Relaxed surfaces of Ca2FeAlO5 (P21/m)

Miller indices refer to the conventional cell with roughly a = 5.3 Å, b = 14.5 Å, c = 5.5 Å, beta = 90.2°. A slab's termination, or an adsorbate's site, needn't be the most stable one. Unless it was free, the lattice is the bulk crystal's, which may come from another functional.

A (001) slab with H added as an adsorbate (Al16Ca32Fe16HO80, net moment 1 μB), relaxed in r2SCAN+U with the first 40 atoms held:
145
Lattice="10.646 0 0 0 14.5698 0 0 0 26.0246" pbc="T T F"
O 1.687 7.424 6.589
O 7.006 7.426 6.59
O 1.682 14.429 6.589
O 7.008 14.429 6.589
O 2.092 10.926 7.086
O 7.414 10.928 7.085
O 5.22 2.046 7.342
O 10.543 2.049 7.341
O 5.217 5.237 7.341
O 10.541 5.24 7.343
Al 0.452 10.924 7.461
Al 5.773 10.931 7.461
Ca 2.741 1.539 7.563
Ca 8.061 1.541 7.564
Ca 2.74 5.744 7.564
Ca 8.066 5.745 7.564
Fe 0.234 0.116 7.67
Fe 5.558 0.11 7.67
Fe 0.236 7.176 7.669
Fe 5.557 7.173 7.671
Ca 2.828 8.975 7.76
Ca 8.145 8.975 7.762
Ca 2.821 12.881 7.762
Ca 8.149 12.88 7.761
O 5.118 9.409 7.915
O 10.441 9.399 7.907
O 10.44 12.444 7.914
O 5.117 12.454 7.908
Al 4.997 3.642 8.03
Al 10.32 3.644 8.03
O 3.2 3.641 8.296
O 8.523 3.642 8.296
O 3.933 0.126 8.972
O 9.257 0.126 8.97
O 3.935 7.16 8.97
O 9.257 7.16 8.972
O 1.303 0.26 9.22
O 6.626 0.259 9.22
O 1.304 7.023 9.22
O 6.627 7.023 9.221
O 0.473 3.647 9.632
O 5.801 3.634 9.627
Fe 2.36 3.628 10.004
Fe 7.688 3.642 10.002
O 7.791 9.299 10.049
O 2.514 12.573 10.037
O 7.82 12.58 10.049
O 2.519 9.284 10.065
Ca 0.05 8.825 10.25
Ca 5.37 8.836 10.246
Ca 0.059 13.017 10.236
Ca 5.375 13.011 10.211
Al 2.68 7.326 10.413
Al 7.998 7.334 10.404
Al 2.685 14.522 10.398
Al 8.008 14.518 10.406
Ca 10.546 1.581 10.541
Ca 5.22 5.7 10.529
Ca 5.231 1.58 10.568
Ca 10.547 5.72 10.608
O 2.825 1.982 10.728
O 8.125 1.989 10.721
O 2.802 5.28 10.711
O 8.138 5.273 10.743
Fe 2.889 10.938 10.814
Fe 8.207 10.936 10.81
O 4.795 10.944 11.177
O 10.108 10.928 11.175
O 4.064 7.494 11.628
O 9.325 7.547 11.63
O 4.058 14.317 11.646
O 9.374 14.34 11.641
O 1.456 14.345 11.835
O 1.469 7.488 11.882
O 6.76 7.469 11.873
O 6.778 14.355 11.884
O 1.98 10.946 12.503
O 7.336 10.94 12.52
O 0.207 2.128 12.772
O 5.533 2.13 12.83
O 0.204 5.081 12.838
O 5.482 5.124 12.753
Al 5.561 10.926 12.803
Al 0.205 10.951 12.815
Ca 7.854 1.663 12.929
Ca 2.512 5.6 12.921
Ca 2.567 1.568 12.961
Ca 7.914 5.691 12.962
Fe 0.023 0.005 13.162
Fe 5.306 7.213 13.172
Fe 0.025 7.319 13.205
Fe 5.322 14.457 13.16
Ca 2.794 8.892 13.309
Ca 8.097 8.867 13.283
Ca 2.658 12.984 13.386
Ca 8.086 12.992 13.386
O 5.153 9.388 13.536
Al 5.043 3.645 13.575
Al 10.416 3.59 13.61
O 5.131 12.43 13.616
O 10.469 12.493 13.569
O 10.373 9.516 13.678
O 3.266 3.57 13.839
O 8.636 3.677 13.953
O 3.887 0.287 14.346
O 9.201 0.477 14.329
O 3.724 6.969 14.302
O 9.182 6.996 14.491
O 1.298 0.121 14.701
O 6.485 7.006 14.787
O 6.688 0.06 14.887
O 5.761 3.679 15.214
O 0.505 3.595 15.268
O 1.277 6.988 15.394
O 2.479 9.682 15.477
O 7.879 12.174 15.544
Fe 2.444 3.485 15.582
Fe 7.647 3.717 15.595
Al 8.212 0.417 15.792
Al 8.002 7.227 15.79
Ca 0.32 8.978 15.828
Ca 5.182 8.957 15.809
Al 2.918 14.561 15.848
Al 2.931 6.755 15.892
O 7.607 9.031 15.865
O 2.359 12.754 15.859
Ca 5.635 12.817 15.929
Ca 10.557 12.779 15.886
Ca 10.354 5.63 16.01
Ca 0.179 1.461 16.116
Ca 5.311 1.509 16.055
O 2.546 1.781 16.331
O 7.782 2.059 16.374
O 3.072 5.013 16.359
O 7.848 5.415 16.407
Ca 5.396 5.638 16.379
Fe 8.338 10.657 16.394
Fe 3.034 11.121 16.416
O 10.077 10.765 16.82
O 4.784 10.946 16.753
O 4.336 14.356 16.895
O 9.453 14.446 16.877
O 4.155 7.379 16.955
O 9.41 7.467 17.071
H 9.159 7.655 17.976

A (001) slab with H added as an adsorbate (Al16Ca32Fe16HO80, net moment 1 μB), relaxed in r2SCAN+U with the first 40 atoms held:
145
Lattice="10.646 0 0 0 14.5698 0 0 0 26.0246" pbc="T T F"
O 1.687 7.424 6.589
O 7.006 7.426 6.59
O 1.682 14.429 6.589
O 7.008 14.429 6.589
O 2.092 10.926 7.086
O 7.414 10.928 7.085
O 5.22 2.046 7.342
O 10.543 2.049 7.341
O 5.217 5.237 7.341
O 10.541 5.24 7.343
Al 0.452 10.924 7.461
Al 5.773 10.931 7.461
Ca 2.741 1.539 7.563
Ca 8.061 1.541 7.564
Ca 2.74 5.744 7.564
Ca 8.066 5.745 7.564
Fe 0.234 0.116 7.67
Fe 5.558 0.11 7.67
Fe 0.236 7.176 7.669
Fe 5.557 7.173 7.671
Ca 2.828 8.975 7.76
Ca 8.145 8.975 7.762
Ca 2.821 12.881 7.762
Ca 8.149 12.88 7.761
O 5.118 9.409 7.915
O 10.441 9.399 7.907
O 10.44 12.444 7.914
O 5.117 12.454 7.908
Al 4.997 3.642 8.03
Al 10.32 3.644 8.03
O 3.2 3.641 8.296
O 8.523 3.642 8.296
O 3.933 0.126 8.972
O 9.257 0.126 8.97
O 3.935 7.16 8.97
O 9.257 7.16 8.972
O 1.303 0.26 9.22
O 6.626 0.259 9.22
O 1.304 7.023 9.22
O 6.627 7.023 9.221
O 0.474 3.638 9.632
O 5.804 3.642 9.627
Fe 2.359 3.649 10.005
Fe 7.694 3.621 10.007
O 7.841 12.562 10.042
O 2.528 9.284 10.057
O 7.822 9.287 10.055
O 2.484 12.576 10.052
Ca 0.06 8.833 10.247
Ca 5.366 8.848 10.226
Ca 0.037 13.006 10.212
Ca 5.388 13.03 10.243
Al 2.683 7.309 10.391
Al 8.003 7.354 10.409
Al 2.672 14.514 10.412
Al 8.01 14.523 10.409
Ca 5.204 1.58 10.522
Ca 10.526 5.708 10.523
Ca 10.572 1.578 10.639
Ca 5.244 5.698 10.574
O 2.768 1.99 10.728
O 8.175 1.988 10.732
O 2.834 5.293 10.721
O 8.107 5.287 10.713
Fe 2.878 10.938 10.815
Fe 8.219 10.932 10.834
O 4.783 10.943 11.175
O 10.121 10.917 11.214
O 4.039 14.329 11.645
O 4.042 7.515 11.658
O 9.362 7.526 11.654
O 9.378 14.305 11.651
O 1.439 7.497 11.806
O 6.764 14.364 11.826
O 6.765 7.495 11.876
O 1.418 14.351 11.884
O 1.997 10.923 12.52
O 7.314 10.916 12.515
O 5.529 2.204 12.702
O 0.162 5.157 12.721
Al 5.541 10.931 12.8
Ca 2.442 1.66 12.94
O 0.167 2.212 12.939
O 5.491 5.174 12.878
Ca 7.857 5.629 12.915
Al 0.224 10.905 12.851
Ca 7.921 1.604 12.976
Ca 2.558 5.689 12.96
Fe 5.345 0.102 13.162
Fe 0.024 7.242 13.179
Fe 5.329 7.349 13.175
Ca 2.701 8.816 13.247
Fe 10.608 14.319 13.199
Ca 8.122 8.879 13.395
Ca 2.816 12.982 13.352
Ca 7.837 12.991 13.471
Al 5.017 3.623 13.585
O 5.098 9.409 13.559
O 10.508 9.377 13.641
O 5.189 12.438 13.628
Al 10.348 3.751 13.651
O 10.406 12.386 13.683
O 8.563 3.645 13.94
O 3.231 3.67 13.854
O 9.175 0.267 14.342
O 3.871 0.536 14.313
O 9.198 6.806 14.348
O 3.883 7.013 14.393
O 6.628 0.226 14.617
O 1.371 7.104 14.604
O 1.355 0.009 14.824
O 6.673 7.241 14.853
O 5.679 3.542 15.242
O 0.403 3.895 15.299
O 7.817 9.885 15.48
O 2.578 12.158 15.459
Fe 7.606 3.524 15.607
Fe 2.323 3.742 15.557
Al 2.845 0.429 15.748
Al 8.157 6.779 15.774
Ca 5.694 9.129 15.785
Al 8.229 0.047 15.881
Ca 10.622 1.566 15.915
Al 2.815 7.122 15.873
Ca 5.28 5.753 16.049
Ca 10.442 9.07 16.042
H 2.973 11.421 15.958
Ca 4.996 12.623 16.033
O 7.508 12.898 16.017
Ca 5.46 1.419 16.122
Ca 0.411 12.827 16.058
O 7.814 1.825 16.346
O 2.351 2.054 16.281
O 7.607 5.202 16.368
O 2.706 5.373 16.362
Ca 0.276 6.008 16.389
Fe 8.307 11.301 16.502
O 9.275 7.395 16.92
O 4.311 7.631 16.867
O 1.74 8.179 16.9
O 4.442 10.619 16.89
O 10.028 11.074 16.894
O 4.038 14.44 16.866
O 9.695 14.422 16.858
Fe 3.275 9.24 17.354

A (001) slab with H added as an adsorbate (Al16Ca32Fe16HO80, net moment 1 μB), relaxed in r2SCAN+U with the first 40 atoms held:
145
Lattice="10.646 0 0 0 14.5698 0 0 0 26.0246" pbc="T T F"
O 1.687 7.424 6.589
O 7.006 7.426 6.59
O 1.682 14.429 6.589
O 7.008 14.429 6.589
O 2.092 10.926 7.086
O 7.414 10.928 7.085
O 5.22 2.046 7.342
O 10.543 2.049 7.341
O 5.217 5.237 7.341
O 10.541 5.24 7.343
Al 0.452 10.924 7.461
Al 5.773 10.931 7.461
Ca 2.741 1.539 7.563
Ca 8.061 1.541 7.564
Ca 2.74 5.744 7.564
Ca 8.066 5.745 7.564
Fe 0.234 0.116 7.67
Fe 5.558 0.11 7.67
Fe 0.236 7.176 7.669
Fe 5.557 7.173 7.671
Ca 2.828 8.975 7.76
Ca 8.145 8.975 7.762
Ca 2.821 12.881 7.762
Ca 8.149 12.88 7.761
O 5.118 9.409 7.915
O 10.441 9.399 7.907
O 10.44 12.444 7.914
O 5.117 12.454 7.908
Al 4.997 3.642 8.03
Al 10.32 3.644 8.03
O 3.2 3.641 8.296
O 8.523 3.642 8.296
O 3.933 0.126 8.972
O 9.257 0.126 8.97
O 3.935 7.16 8.97
O 9.257 7.16 8.972
O 1.303 0.26 9.22
O 6.626 0.259 9.22
O 1.304 7.023 9.22
O 6.627 7.023 9.221
O 0.483 3.64 9.626
O 5.797 3.64 9.629
Fe 2.369 3.644 10.017
Fe 7.686 3.631 10.005
O 7.831 12.56 10.046
O 2.505 9.284 10.061
O 7.82 9.284 10.052
O 2.498 12.563 10.057
Ca 0.057 8.834 10.235
Ca 5.373 8.843 10.223
Ca 0.052 13.017 10.227
Ca 5.38 13.017 10.232
Al 2.679 7.318 10.411
Al 8.005 7.345 10.409
Al 2.678 14.53 10.412
Al 8.006 14.525 10.405
Ca 5.215 1.579 10.549
Ca 5.222 5.699 10.55
Ca 10.537 5.701 10.535
Ca 10.555 1.58 10.574
O 2.796 1.995 10.749
O 8.139 1.992 10.735
O 2.81 5.295 10.744
O 8.119 5.289 10.709
Fe 2.881 10.927 10.832
Fe 8.22 10.924 10.825
O 4.791 10.923 11.168
O 10.129 10.925 11.166
O 4.06 7.527 11.636
O 9.379 7.514 11.629
O 4.052 14.321 11.632
O 9.37 14.32 11.639
O 6.769 14.359 11.839
O 1.449 7.495 11.862
O 6.78 7.501 11.889
O 1.439 14.362 11.851
O 1.995 10.932 12.549
O 7.328 10.93 12.52
O 0.155 2.158 12.813
O 5.505 2.169 12.771
O 0.153 5.141 12.757
O 5.512 5.168 12.804
Al 0.207 10.925 12.81
Al 5.551 10.916 12.794
Ca 7.862 5.624 12.918
Ca 2.494 1.634 13.011
Ca 7.867 1.614 12.979
Ca 2.503 5.666 13.001
Fe 5.338 0.011 13.155
Fe 5.315 7.323 13.153
Fe 10.631 7.303 13.16
Fe 10.64 14.503 13.169
Ca 2.71 8.863 13.348
Ca 2.751 13.011 13.333
Ca 8.006 13.009 13.384
Ca 8.017 8.886 13.453
Al 5.033 3.659 13.57
Al 10.349 3.666 13.586
O 5.124 9.402 13.576
O 10.431 9.398 13.576
O 5.132 12.415 13.592
O 10.424 12.434 13.597
O 8.573 3.63 13.898
O 3.257 3.661 13.866
O 3.859 0.331 14.318
O 9.168 0.312 14.336
O 9.144 6.879 14.308
O 3.857 6.976 14.332
O 1.287 0.136 14.725
O 6.587 0.134 14.703
O 1.253 7.15 14.77
O 6.622 7.226 14.931
O 0.443 3.71 15.216
O 5.718 3.653 15.217
Fe 7.636 3.569 15.591
Fe 2.379 3.669 15.595
O 7.634 9.731 15.582
O 2.477 9.179 15.719
O 2.547 12.713 15.724
Al 2.876 0.097 15.801
Al 8.206 0.101 15.849
Al 8.18 6.891 15.8
Al 2.869 7.256 15.812
Ca 5.361 12.911 15.844
Ca 0.044 8.998 15.865
Ca 5.426 9.02 15.876
O 7.754 12.806 15.861
Ca 0.178 12.937 15.888
Ca 0.058 1.572 16.029
Ca 5.346 1.543 16.067
O 2.498 1.927 16.231
Ca 0.13 5.762 16.175
Ca 5.297 5.75 16.15
Fe 2.873 10.937 16.249
O 7.753 1.865 16.3
O 2.531 5.4 16.287
O 7.801 5.236 16.368
Fe 8.368 11.141 16.412
O 10.138 10.987 16.66
O 9.446 7.427 16.86
O 4.23 7.459 16.922
O 4.242 14.47 16.913
O 9.625 14.504 16.906
O 4.738 10.962 17.016
H 4.725 11.002 17.977

A (001) slab with H added as an adsorbate (Al16Ca32Fe16HO80, net moment 1 μB), relaxed in r2SCAN+U with the first 40 atoms held:
145
Lattice="10.646 0 0 0 14.5698 0 0 0 26.0246" pbc="T T F"
O 1.687 7.424 6.589
O 7.006 7.426 6.59
O 1.682 14.429 6.589
O 7.008 14.429 6.589
O 2.092 10.926 7.086
O 7.414 10.928 7.085
O 5.22 2.046 7.342
O 10.543 2.049 7.341
O 5.217 5.237 7.341
O 10.541 5.24 7.343
Al 0.452 10.924 7.461
Al 5.773 10.931 7.461
Ca 2.741 1.539 7.563
Ca 8.061 1.541 7.564
Ca 2.74 5.744 7.564
Ca 8.066 5.745 7.564
Fe 0.234 0.116 7.67
Fe 5.558 0.11 7.67
Fe 0.236 7.176 7.669
Fe 5.557 7.173 7.671
Ca 2.828 8.975 7.76
Ca 8.145 8.975 7.762
Ca 2.821 12.881 7.762
Ca 8.149 12.88 7.761
O 5.118 9.409 7.915
O 10.441 9.399 7.907
O 10.44 12.444 7.914
O 5.117 12.454 7.908
Al 4.997 3.642 8.03
Al 10.32 3.644 8.03
O 3.2 3.641 8.296
O 8.523 3.642 8.296
O 3.933 0.126 8.972
O 9.257 0.126 8.97
O 3.935 7.16 8.97
O 9.257 7.16 8.972
O 1.303 0.26 9.22
O 6.626 0.259 9.22
O 1.304 7.023 9.22
O 6.627 7.023 9.221
O 0.485 3.644 9.625
O 5.794 3.644 9.629
Fe 2.37 3.639 10.014
Fe 7.682 3.662 10
O 2.501 9.295 10.047
O 7.83 9.303 10.043
O 2.511 12.579 10.071
O 7.808 12.571 10.062
Ca 0.049 8.83 10.232
Ca 5.383 8.844 10.238
Ca 0.061 13.014 10.234
Ca 5.377 13.012 10.224
Al 2.683 7.322 10.406
Al 8.004 7.336 10.407
Al 2.68 14.544 10.415
Al 8.005 14.511 10.408
Ca 5.216 1.586 10.543
Ca 10.532 1.584 10.527
Ca 5.229 5.71 10.577
Ca 10.554 5.704 10.581
O 2.808 1.983 10.748
O 8.12 1.994 10.685
O 2.809 5.286 10.732
O 8.128 5.297 10.731
Fe 2.885 10.924 10.823
Fe 8.219 10.928 10.838
O 10.128 10.926 11.152
O 4.789 10.954 11.209
O 4.05 7.541 11.626
O 9.369 7.518 11.642
O 4.07 14.317 11.639
O 9.387 14.333 11.608
O 1.442 7.484 11.84
O 6.76 7.519 11.824
O 1.455 14.365 11.89
O 6.787 14.376 11.916
O 1.987 10.924 12.526
O 7.349 10.92 12.552
O 0.13 2.133 12.755
O 5.487 2.088 12.81
O 0.203 5.113 12.814
O 5.512 5.073 12.775
Al 0.2 10.927 12.801
Al 5.571 10.951 12.83
Ca 7.854 1.715 12.88
Ca 2.475 1.64 12.999
Ca 2.529 5.639 12.985
Ca 7.839 5.71 12.982
Fe 5.306 0.009 13.175
Fe 0 7.344 13.168
Fe 5.342 7.359 13.168
Fe 10.601 14.559 13.166
Ca 2.735 8.843 13.326
Ca 2.763 12.967 13.271
Ca 8.018 8.852 13.447
Ca 8.005 12.98 13.441
Al 5.055 3.604 13.597
Al 10.344 3.621 13.583
O 5.138 9.441 13.604
O 10.448 9.404 13.571
O 5.242 12.494 13.622
O 10.388 12.453 13.552
O 8.565 3.7 13.841
O 3.28 3.611 13.894
O 9.047 0.381 14.238
O 3.783 0.287 14.322
O 3.856 6.938 14.294
O 9.19 6.962 14.348
O 6.593 7.131 14.644
O 1.308 7.159 14.727
O 1.148 0.146 14.864
O 6.536 0.245 15.099
O 0.416 3.548 15.219
O 5.778 3.572 15.243
Fe 2.334 3.622 15.587
Fe 7.696 3.764 15.575
O 2.417 12.581 15.588
O 2.541 9.226 15.665
Al 8.153 0.552 15.76
Al 2.876 7.149 15.774
O 7.755 12.268 15.837
Ca 0.041 12.793 15.831
Al 2.755 14.536 15.768
Al 8.235 7.208 15.877
Ca 0.212 8.928 15.885
Ca 5.382 8.996 15.94
O 7.732 8.994 15.878
Ca 0.06 5.717 16.028
Ca 5.365 5.757 16.012
Ca 5.423 12.874 15.995
Ca 4.976 1.567 16.2
O 2.472 5.35 16.229
Ca 0.042 1.553 16.316
O 2.539 1.908 16.288
O 8.317 2.213 16.348
O 7.748 5.457 16.303
Fe 2.898 10.926 16.323
H 8.238 12.945 16.398
Fe 8.541 10.584 16.497
O 4.631 10.942 16.722
O 10.358 10.862 16.754
O 9.253 14.277 16.806
O 4.215 7.37 16.887
O 9.668 7.354 16.913
O 4.042 14.34 16.942

A (001) slab with H added as an adsorbate (Al16Ca32Fe16HO80, net moment 1 μB), relaxed in r2SCAN+U with the first 40 atoms held:
145
Lattice="10.646 0 0 0 14.5698 0 0 0 26.0246" pbc="T T F"
O 1.687 7.424 6.589
O 7.006 7.426 6.59
O 1.682 14.429 6.589
O 7.008 14.429 6.589
O 2.092 10.926 7.086
O 7.414 10.928 7.085
O 5.22 2.046 7.342
O 10.543 2.049 7.341
O 5.217 5.237 7.341
O 10.541 5.24 7.343
Al 0.452 10.924 7.461
Al 5.773 10.931 7.461
Ca 2.741 1.539 7.563
Ca 8.061 1.541 7.564
Ca 2.74 5.744 7.564
Ca 8.066 5.745 7.564
Fe 0.234 0.116 7.67
Fe 5.558 0.11 7.67
Fe 0.236 7.176 7.669
Fe 5.557 7.173 7.671
Ca 2.828 8.975 7.76
Ca 8.145 8.975 7.762
Ca 2.821 12.881 7.762
Ca 8.149 12.88 7.761
O 5.118 9.409 7.915
O 10.441 9.399 7.907
O 10.44 12.444 7.914
O 5.117 12.454 7.908
Al 4.997 3.642 8.03
Al 10.32 3.644 8.03
O 3.2 3.641 8.296
O 8.523 3.642 8.296
O 3.933 0.126 8.972
O 9.257 0.126 8.97
O 3.935 7.16 8.97
O 9.257 7.16 8.972
O 1.303 0.26 9.22
O 6.626 0.259 9.22
O 1.304 7.023 9.22
O 6.627 7.023 9.221
O 0.48 3.644 9.625
O 5.799 3.647 9.626
Fe 7.685 3.626 10.001
Fe 2.365 3.655 10.007
O 2.511 9.286 10.052
O 7.819 9.288 10.063
O 2.504 12.563 10.059
O 7.829 12.553 10.054
Ca 0.058 8.841 10.242
Ca 5.374 8.85 10.219
Ca 0.046 13.013 10.224
Ca 5.381 13.018 10.253
Al 2.683 7.333 10.406
Al 8.004 7.348 10.408
Al 2.678 14.515 10.411
Al 8.004 14.519 10.408
Ca 5.207 1.579 10.521
Ca 10.53 5.702 10.519
Ca 10.555 1.58 10.579
Ca 5.224 5.703 10.564
O 2.788 2 10.717
O 8.153 1.991 10.722
O 2.829 5.303 10.728
O 8.115 5.292 10.698
Fe 2.886 10.924 10.837
Fe 8.212 10.927 10.856
O 4.795 10.913 11.205
O 10.121 10.928 11.179
O 4.059 7.545 11.648
O 9.371 7.52 11.64
O 4.046 14.335 11.636
O 9.376 14.326 11.639
O 6.769 14.359 11.831
O 1.452 7.504 11.855
O 6.775 7.498 11.895
O 1.439 14.361 11.869
O 1.989 10.918 12.533
O 7.339 10.898 12.572
O 5.508 2.19 12.704
O 0.192 5.124 12.725
O 0.171 2.156 12.828
O 5.491 5.158 12.843
Al 0.207 10.931 12.821
Al 5.552 10.919 12.835
Ca 2.48 1.665 12.933
Ca 7.816 5.584 12.89
Ca 7.886 1.585 12.961
Ca 2.544 5.674 12.964
Fe 5.342 0.071 13.158
Fe 0.004 7.25 13.153
Fe 5.308 7.371 13.173
Fe 10.622 14.445 13.17
Ca 8.065 8.844 13.435
Ca 2.686 8.865 13.385
Ca 2.783 13 13.367
Ca 7.918 12.996 13.477
Al 5.027 3.623 13.578
Al 10.349 3.67 13.574
O 5.145 9.409 13.649
O 10.42 9.403 13.587
O 10.445 12.449 13.606
O 5.182 12.456 13.591
O 8.568 3.61 13.87
O 3.249 3.673 13.891
O 9.185 0.306 14.347
O 3.863 0.493 14.305
O 9.163 6.754 14.286
O 3.852 6.96 14.339
O 6.599 0.23 14.652
O 1.245 7.149 14.735
O 1.347 0.111 14.829
O 6.642 7.221 14.898
O 5.744 3.557 15.217
O 0.381 3.749 15.227
O 2.565 12.247 15.512
Fe 7.669 3.502 15.569
Fe 2.309 3.756 15.578
Al 8.157 6.782 15.731
Al 2.865 0.439 15.763
Al 2.882 7.227 15.835
O 2.452 9.085 15.795
O 7.825 9.634 15.841
Al 8.238 0.04 15.875
Ca 0.069 9.069 15.868
Ca 5.228 12.817 15.926
Ca 0.352 12.865 15.928
O 7.601 12.88 15.911
Ca 5.487 8.999 16.018
Ca 10.643 1.562 16.057
Ca 5.299 5.705 16.069
Ca 5.47 1.484 16.16
Ca 0.095 5.815 16.159
O 2.418 2.081 16.33
O 2.45 5.451 16.328
O 7.844 1.83 16.351
O 7.807 5.17 16.353
H 8.264 8.997 16.457
Fe 2.946 10.758 16.462
Fe 8.548 11.36 16.52
O 9.307 7.523 16.797
O 10.339 10.978 16.812
O 4.274 7.38 16.919
O 4.686 10.867 16.86
O 9.677 14.406 16.888
O 4.088 14.489 16.872

A (001) slab with H added as an adsorbate (Al16Ca32Fe16HO80, net moment 1 μB), relaxed in r2SCAN+U with the first 40 atoms held:
145
Lattice="10.646 0 0 0 14.5698 0 0 0 26.0246" pbc="T T F"
O 1.687 7.424 6.589
O 7.006 7.426 6.59
O 1.682 14.429 6.589
O 7.008 14.429 6.589
O 2.092 10.926 7.086
O 7.414 10.928 7.085
O 5.22 2.046 7.342
O 10.543 2.049 7.341
O 5.217 5.237 7.341
O 10.541 5.24 7.343
Al 0.452 10.924 7.461
Al 5.773 10.931 7.461
Ca 2.741 1.539 7.563
Ca 8.061 1.541 7.564
Ca 2.74 5.744 7.564
Ca 8.066 5.745 7.564
Fe 0.234 0.116 7.67
Fe 5.558 0.11 7.67
Fe 0.236 7.176 7.669
Fe 5.557 7.173 7.671
Ca 2.828 8.975 7.76
Ca 8.145 8.975 7.762
Ca 2.821 12.881 7.762
Ca 8.149 12.88 7.761
O 5.118 9.409 7.915
O 10.441 9.399 7.907
O 10.44 12.444 7.914
O 5.117 12.454 7.908
Al 4.997 3.642 8.03
Al 10.32 3.644 8.03
O 3.2 3.641 8.296
O 8.523 3.642 8.296
O 3.933 0.126 8.972
O 9.257 0.126 8.97
O 3.935 7.16 8.97
O 9.257 7.16 8.972
O 1.303 0.26 9.22
O 6.626 0.259 9.22
O 1.304 7.023 9.22
O 6.627 7.023 9.221
O 0.475 3.646 9.632
O 5.806 3.646 9.626
Fe 2.364 3.647 10.008
Fe 7.693 3.641 10.016
O 2.501 9.293 10.046
O 7.842 9.288 10.055
O 2.499 12.569 10.052
O 7.821 12.565 10.056
Ca 0.045 8.841 10.221
Ca 5.382 8.841 10.224
Ca 0.054 13.02 10.221
Ca 5.377 13.021 10.231
Al 2.682 7.332 10.398
Al 8.001 7.326 10.406
Al 2.682 14.523 10.413
Al 8.003 14.53 10.416
Ca 5.223 1.581 10.55
Ca 10.54 1.576 10.56
Ca 5.224 5.698 10.556
Ca 10.548 5.701 10.564
O 2.802 1.998 10.725
O 8.132 1.995 10.748
O 2.797 5.297 10.74
O 8.13 5.293 10.743
Fe 2.892 10.932 10.821
Fe 8.219 10.93 10.829
O 4.803 10.923 11.168
O 10.13 10.935 11.151
O 4.045 7.538 11.631
O 4.058 14.332 11.627
O 9.382 14.319 11.633
O 9.355 7.514 11.666
O 1.439 7.508 11.833
O 6.768 7.506 11.838
O 1.451 14.365 11.875
O 6.773 14.367 11.86
O 2.006 10.919 12.527
O 7.335 10.921 12.544
O 0.165 2.134 12.787
O 5.493 2.156 12.763
O 0.145 5.146 12.821
O 5.505 5.14 12.792
Al 0.224 10.945 12.786
Al 5.548 10.935 12.802
Ca 2.513 1.652 12.949
Ca 7.829 1.632 13.01
Ca 2.517 5.675 12.985
Ca 7.879 5.683 12.99
Fe 5.328 7.315 13.142
Fe 0.012 7.377 13.139
Fe 5.318 14.542 13.166
Fe 10.637 14.495 13.175
Ca 2.753 8.861 13.341
Ca 8.013 8.863 13.391
Ca 2.712 12.983 13.403
Ca 8.021 12.995 13.373
O 10.423 9.424 13.54
Al 5.037 3.636 13.568
Al 10.344 3.621 13.568
O 5.152 9.42 13.595
O 5.132 12.456 13.569
O 10.451 12.454 13.569
O 3.26 3.666 13.88
O 8.577 3.663 13.91
O 9.165 0.32 14.33
O 3.827 0.384 14.301
O 3.859 6.961 14.318
O 9.25 6.989 14.447
O 6.613 7.13 14.668
O 1.294 7.188 14.681
O 6.572 0.15 14.764
O 1.287 0.091 14.859
O 0.423 3.618 15.202
O 5.748 3.615 15.214
Fe 2.347 3.687 15.587
Fe 7.667 3.653 15.626
O 2.45 12.344 15.604
O 7.758 12.686 15.721
Al 8.174 0.022 15.812
Al 2.854 0.295 15.789
Al 2.88 7.225 15.807
Al 8.104 7.188 15.787
Ca 0.082 9.009 15.8
O 7.853 9.036 15.849
O 2.474 9.125 15.759
Ca 0.065 5.723 15.868
Ca 5.479 8.973 15.916
Ca 0.117 12.798 15.947
Ca 5.36 12.842 15.885
Ca 5.324 5.738 15.994
Ca 5.402 1.533 16.135
Ca 10.609 1.518 16.103
O 2.419 5.43 16.241
O 7.83 1.925 16.274
O 2.512 2.007 16.316
O 7.768 5.421 16.299
Fe 8.329 10.957 16.314
Fe 2.979 10.809 16.399
O 10.207 10.839 16.705
O 4.742 10.881 16.726
O 4.268 7.38 16.896
O 4.149 14.44 16.873
O 9.529 14.427 16.923
O 9.567 7.311 17.045
H 9.343 7.489 17.959
